Relaxed crystal structures

CuNbO3 (C2/m), no spin, relaxed in r2SCAN:
{"group": "C2/m", "cell": {"a": 9.477, "b": 8.478, "c": 7.177, "beta": 90.89}, "sites": [["Cu", "8j", 0.6299, 0.1684, 0.5935], ["Nb", "4g", 0, 0.193, 0], ["Nb", "4i", 0.7525, 0, 0.2053], ["O", "4i", 0.1317, 0, 0.041], ["O", "4i", 0.6816, 0, 0.4522], ["O", "8j", 0.9038, 0.1693, 0.2477], ["O", "8j", 0.1293, 0.3368, 0.1079]]}
